Relaxed crystal structures

LiRh2Pb (Fm-3m), relaxed in r2SCAN:
{"group": "Fm-3m", "cell": {"a": 6.268}, "sites": [["Li", "4b", 0.5, 0.5, 0.5], ["Pb", "4a", 0, 0, 0], ["Rh", "8c", 0.25, 0.25, 0.25]]}
